Relaxed structures from a DFT study of Al(CH3)2 adsorbed on Mo(321)

They can include metastable forms and reference structures, such as a clean host or a free molecule. Learned potentials proposed many of the starting structures, and made any amorphous part.

A slab (AlC2H6Mo66), relaxed in rev-vdW-DF2 with the first 30 atoms held:
75
Lattice="9.9571 0 0 -1.9914 11.1768 0 0 0 25" pbc="T T F"
Mo 0 0 6
Mo 7.966 1.863 6
Mo 5.974 3.726 6
Mo 3.983 5.588 6
Mo 1.991 7.451 6
Mo 0 9.314 6
Mo 2.987 0.532 6.841
Mo 0.996 2.395 6.841
Mo 8.961 4.258 6.841
Mo 6.97 6.121 6.841
Mo 4.978 7.983 6.841
Mo 2.987 9.846 6.841
Mo 5.974 1.065 7.683
Mo 3.983 2.927 7.683
Mo 1.991 4.79 7.683
Mo 0 6.653 7.683
Mo 7.966 8.516 7.683
Mo 5.974 10.379 7.683
Mo 8.961 1.597 8.525
Mo 6.97 3.46 8.525
Mo 4.978 5.322 8.525
Mo 2.987 7.185 8.525
Mo 0.996 9.048 8.525
Mo -0.996 10.911 8.525
Mo 3.983 0.266 9.366
Mo 1.991 2.129 9.366
Mo 0 3.992 9.366
Mo 7.966 5.854 9.366
Mo 5.974 7.717 9.366
Mo 3.983 9.58 9.366
Mo 6.993 0.789 10.212
Mo 4.998 2.654 10.211
Mo 3.006 4.518 10.213
Mo 1.013 6.383 10.222
Mo -0.976 8.236 10.223
Mo 6.994 10.1 10.205
Mo 0.048 1.303 11.073
Mo 8.006 3.171 11.064
Mo 6.013 5.034 11.067
Mo 4.023 6.895 11.067
Mo 2.03 8.76 11.078
Mo 0.051 10.607 11.077
Mo 3.022 1.842 11.908
Mo 1.032 3.704 11.9
Mo -0.96 5.562 11.911
Mo 7.01 7.421 11.895
Mo 5.011 9.298 11.9
Mo 3.025 11.161 11.911
Mo 7.98 0.526 12.761
Mo 5.991 2.391 12.76
Mo 4.005 4.253 12.763
Mo 2.021 6.105 12.78
Mo 0.031 7.951 12.816
Mo 7.973 9.835 12.755
Mo 0.953 1.089 13.485
Mo 8.921 2.944 13.482
Mo 6.932 4.805 13.493
Mo 4.967 6.668 13.478
Mo 2.991 8.518 13.48
Mo 1.011 10.378 13.547
Mo 3.991 1.628 14.215
Mo 1.957 3.438 14.218
Mo -0.02 5.269 14.239
Mo 5.94 9.074 14.205
Mo 4.004 10.912 14.224
Mo 7.995 7.103 14.31
Al -0.937 9.373 15.155
H 1.323 10.781 15.872
C 0.422 10.288 16.317
H 7.441 7.146 16.495
C 8.217 7.951 16.526
H -0.089 11.085 16.883
H 0.829 9.532 17.01
H -0.885 7.556 17.095
H 7.734 8.734 17.14

A slab (AlC2H6Mo66), relaxed in rev-vdW-DF2 with the first 30 atoms held:
75
Lattice="9.9571 0 0 -1.9914 11.1768 0 0 0 25" pbc="T T F"
Mo 0 0 6
Mo 7.966 1.863 6
Mo 5.974 3.726 6
Mo 3.983 5.588 6
Mo 1.991 7.451 6
Mo 0 9.314 6
Mo 2.987 0.532 6.841
Mo 0.996 2.395 6.841
Mo 8.961 4.258 6.841
Mo 6.97 6.121 6.841
Mo 4.978 7.983 6.841
Mo 2.987 9.846 6.841
Mo 5.974 1.065 7.683
Mo 3.983 2.927 7.683
Mo 1.991 4.79 7.683
Mo 0 6.653 7.683
Mo 7.966 8.516 7.683
Mo 5.974 10.379 7.683
Mo 8.961 1.597 8.525
Mo 6.97 3.46 8.525
Mo 4.978 5.322 8.525
Mo 2.987 7.185 8.525
Mo 0.996 9.048 8.525
Mo -0.996 10.911 8.525
Mo 3.983 0.266 9.366
Mo 1.991 2.129 9.366
Mo 0 3.992 9.366
Mo 7.966 5.854 9.366
Mo 5.974 7.717 9.366
Mo 3.983 9.58 9.366
Mo 6.986 0.797 10.226
Mo 4.999 2.647 10.224
Mo 3.008 4.51 10.205
Mo 1.02 6.378 10.215
Mo -0.976 8.245 10.214
Mo 6.988 10.107 10.214
Mo 0.04 1.306 11.072
Mo 8.008 3.161 11.073
Mo 6.017 5.021 11.069
Mo 4.028 6.892 11.071
Mo 2.032 8.762 11.064
Mo 0.041 10.62 11.07
Mo 3.025 1.837 11.894
Mo 1.024 3.715 11.901
Mo -0.947 5.574 11.894
Mo 7.005 7.433 11.903
Mo 5.015 9.289 11.904
Mo 3.021 11.161 11.915
Mo 7.99 0.513 12.782
Mo 3.981 4.244 12.754
Mo 2.014 6.123 12.762
Mo 0.016 7.969 12.766
Mo 7.989 9.839 12.769
Mo 6 2.381 12.851
Mo 0.986 1.085 13.473
Mo 8.944 2.931 13.492
Mo 6.976 4.804 13.478
Mo 4.947 6.662 13.498
Mo 2.954 8.533 13.477
Mo 0.961 10.395 13.483
Mo 1.959 3.49 14.212
Mo -0.013 5.308 14.218
Mo 7.944 7.168 14.219
Mo 5.955 9.014 14.221
Mo 3.965 10.866 14.233
Mo 4.013 1.547 14.328
Al 4.927 3.93 15.249
H 3.525 1.185 16.477
C 4.036 2.184 16.493
H 5.674 5.953 16.709
C 5.377 4.915 16.918
H 3.35 2.846 17.046
H 4.944 2.052 17.104
H 6.216 4.425 17.44
H 4.515 4.938 17.606

A slab (AlC2H6Mo66), relaxed in rev-vdW-DF2 with the first 30 atoms held:
75
Lattice="9.9571 0 0 -1.9914 11.1768 0 0 0 25" pbc="T T F"
Mo 0 0 6
Mo 7.966 1.863 6
Mo 5.974 3.726 6
Mo 3.983 5.588 6
Mo 1.991 7.451 6
Mo 0 9.314 6
Mo 2.987 0.532 6.841
Mo 0.996 2.395 6.841
Mo 8.961 4.258 6.841
Mo 6.97 6.121 6.841
Mo 4.978 7.983 6.841
Mo 2.987 9.846 6.841
Mo 5.974 1.065 7.683
Mo 3.983 2.927 7.683
Mo 1.991 4.79 7.683
Mo 0 6.653 7.683
Mo 7.966 8.516 7.683
Mo 5.974 10.379 7.683
Mo 8.961 1.597 8.525
Mo 6.97 3.46 8.525
Mo 4.978 5.322 8.525
Mo 2.987 7.185 8.525
Mo 0.996 9.048 8.525
Mo -0.996 10.911 8.525
Mo 3.983 0.266 9.366
Mo 1.991 2.129 9.366
Mo 0 3.992 9.366
Mo 7.966 5.854 9.366
Mo 5.974 7.717 9.366
Mo 3.983 9.58 9.366
Mo 6.991 0.784 10.224
Mo 4.999 2.647 10.205
Mo 3.011 4.515 10.215
Mo 1.015 6.383 10.214
Mo -0.978 8.245 10.214
Mo 6.986 10.111 10.226
Mo 0.042 1.299 11.073
Mo 8.008 3.158 11.069
Mo 6.019 5.029 11.071
Mo 4.023 6.899 11.064
Mo 2.032 8.758 11.07
Mo 0.04 10.62 11.072
Mo 3.015 1.852 11.901
Mo 1.044 3.711 11.894
Mo -0.961 5.57 11.903
Mo 7.007 7.426 11.904
Mo 5.013 9.298 11.915
Mo 3.024 11.151 11.893
Mo 5.972 2.381 12.754
Mo 4.005 4.261 12.762
Mo 2.007 6.106 12.766
Mo 0.023 7.977 12.769
Mo 7.99 9.827 12.782
Mo 7.991 0.519 12.85
Mo 0.978 1.068 13.492
Mo 8.967 2.941 13.479
Mo 6.939 4.8 13.498
Mo 4.946 6.67 13.477
Mo 2.952 8.533 13.483
Mo 0.986 10.4 13.473
Mo 3.949 1.627 14.212
Mo 1.978 3.445 14.218
Mo -0.022 5.305 14.219
Mo 7.947 7.151 14.221
Mo 5.957 9.003 14.233
Mo 4.013 10.862 14.329
Al 6.918 2.066 15.251
C 6.045 0.316 16.495
H 3.536 10.496 16.478
H 7.682 4.088 16.705
C 7.354 3.06 16.918
H 6.957 0.176 17.098
H 5.365 0.977 17.057
H 8.165 2.555 17.469
H 6.473 3.114 17.58

A slab (AlC2H6Mo66), relaxed in rev-vdW-DF2 with the first 30 atoms held:
75
Lattice="9.9571 0 0 -1.9914 11.1768 0 0 0 25" pbc="T T F"
Mo 0 0 6
Mo 7.966 1.863 6
Mo 5.974 3.726 6
Mo 3.983 5.588 6
Mo 1.991 7.451 6
Mo 0 9.314 6
Mo 2.987 0.532 6.841
Mo 0.996 2.395 6.841
Mo 8.961 4.258 6.841
Mo 6.97 6.121 6.841
Mo 4.978 7.983 6.841
Mo 2.987 9.846 6.841
Mo 5.974 1.065 7.683
Mo 3.983 2.927 7.683
Mo 1.991 4.79 7.683
Mo 0 6.653 7.683
Mo 7.966 8.516 7.683
Mo 5.974 10.379 7.683
Mo 8.961 1.597 8.525
Mo 6.97 3.46 8.525
Mo 4.978 5.322 8.525
Mo 2.987 7.185 8.525
Mo 0.996 9.048 8.525
Mo -0.996 10.911 8.525
Mo 3.983 0.266 9.366
Mo 1.991 2.129 9.366
Mo 0 3.992 9.366
Mo 7.966 5.854 9.366
Mo 5.974 7.717 9.366
Mo 3.983 9.58 9.366
Mo 6.991 0.787 10.202
Mo 5.001 2.651 10.219
Mo 3.007 4.516 10.216
Mo 1.015 6.384 10.22
Mo -0.976 8.244 10.221
Mo 6.99 10.1 10.215
Mo 0.05 1.301 11.068
Mo 8.003 3.167 11.066
Mo 6.013 5.029 11.061
Mo 4.018 6.895 11.068
Mo 2.036 8.76 11.073
Mo 0.038 10.616 11.071
Mo 3.013 1.846 11.9
Mo 1.035 3.71 11.909
Mo -0.966 5.568 11.907
Mo 7.01 7.424 11.902
Mo 5.004 9.296 11.918
Mo 3.02 11.157 11.884
Mo 7.969 0.521 12.748
Mo 5.979 2.375 12.753
Mo 4.002 4.253 12.774
Mo 2.01 6.119 12.771
Mo 0.031 7.975 12.781
Mo 7.996 9.822 12.804
Mo 0.975 1.075 13.496
Mo 8.929 2.932 13.493
Mo 6.939 4.799 13.481
Mo 4.947 6.634 13.474
Mo 2.972 8.566 13.502
Mo 1.013 10.393 13.485
Mo 3.946 1.586 14.191
Mo 1.958 3.448 14.224
Mo -0.032 5.3 14.218
Mo 7.933 7.155 14.24
Mo 5.956 8.969 14.225
Mo 4.084 10.893 14.372
Al 8.559 0.479 15.323
H 5.546 0.405 16.352
C 6.661 0.567 16.442
H 0.906 0.462 16.538
H 6.743 1.631 16.722
C 9.81 0.453 16.862
H 4.978 11.118 17.293
H 9.648 1.331 17.51
H 7.661 10.718 17.463

A slab (AlC2H6Mo66), relaxed in rev-vdW-DF2 with the first 30 atoms held:
75
Lattice="9.9571 0 0 -1.9914 11.1768 0 0 0 25" pbc="T T F"
Mo 0 0 6
Mo 7.966 1.863 6
Mo 5.974 3.726 6
Mo 3.983 5.588 6
Mo 1.991 7.451 6
Mo 0 9.314 6
Mo 2.987 0.532 6.841
Mo 0.996 2.395 6.841
Mo 8.961 4.258 6.841
Mo 6.97 6.121 6.841
Mo 4.978 7.983 6.841
Mo 2.987 9.846 6.841
Mo 5.974 1.065 7.683
Mo 3.983 2.927 7.683
Mo 1.991 4.79 7.683
Mo 0 6.653 7.683
Mo 7.966 8.516 7.683
Mo 5.974 10.379 7.683
Mo 8.961 1.597 8.525
Mo 6.97 3.46 8.525
Mo 4.978 5.322 8.525
Mo 2.987 7.185 8.525
Mo 0.996 9.048 8.525
Mo -0.996 10.911 8.525
Mo 3.983 0.266 9.366
Mo 1.991 2.129 9.366
Mo 0 3.992 9.366
Mo 7.966 5.854 9.366
Mo 5.974 7.717 9.366
Mo 3.983 9.58 9.366
Mo 6.994 0.793 10.22
Mo 5.001 2.654 10.221
Mo 3.009 4.506 10.206
Mo 1.009 6.379 10.192
Mo -0.976 8.243 10.218
Mo 6.992 10.111 10.22
Mo 0.042 1.31 11.074
Mo 8.011 3.173 11.078
Mo 6.014 5.031 11.073
Mo 4.026 6.886 11.063
Mo 2.028 8.761 11.056
Mo 0.044 10.622 11.065
Mo 3.022 1.84 11.918
Mo 1.015 3.707 11.886
Mo -0.967 5.574 11.886
Mo 7.001 7.44 11.897
Mo 5.01 9.288 11.918
Mo 3.027 11.149 11.908
Mo 1.981 6.1 12.688
Mo 0.006 7.983 12.736
Mo 7.999 0.523 12.772
Mo 6.019 2.375 12.778
Mo 3.999 4.225 12.786
Mo 7.993 9.848 12.774
Mo 0.991 1.099 13.486
Mo 8.985 2.982 13.498
Mo 6.956 4.817 13.49
Mo 4.927 6.649 13.518
Mo 2.962 8.504 13.52
Mo 0.981 10.368 13.479
Mo 3.991 1.527 14.228
Mo 7.904 7.19 14.2
Mo 5.934 9.021 14.228
Mo 3.971 10.883 14.233
Mo 2.071 3.45 14.319
Mo 0.053 5.351 14.289
Al 2.558 5.996 15.269
H -0.276 6.398 16.073
H 3.106 3.232 16.172
C 0.831 6.535 16.329
C 3.119 4.345 16.41
H 0.886 7.63 16.44
H 4.19 4.51 16.6
H 0.918 6.056 17.318
H 2.559 4.421 17.355
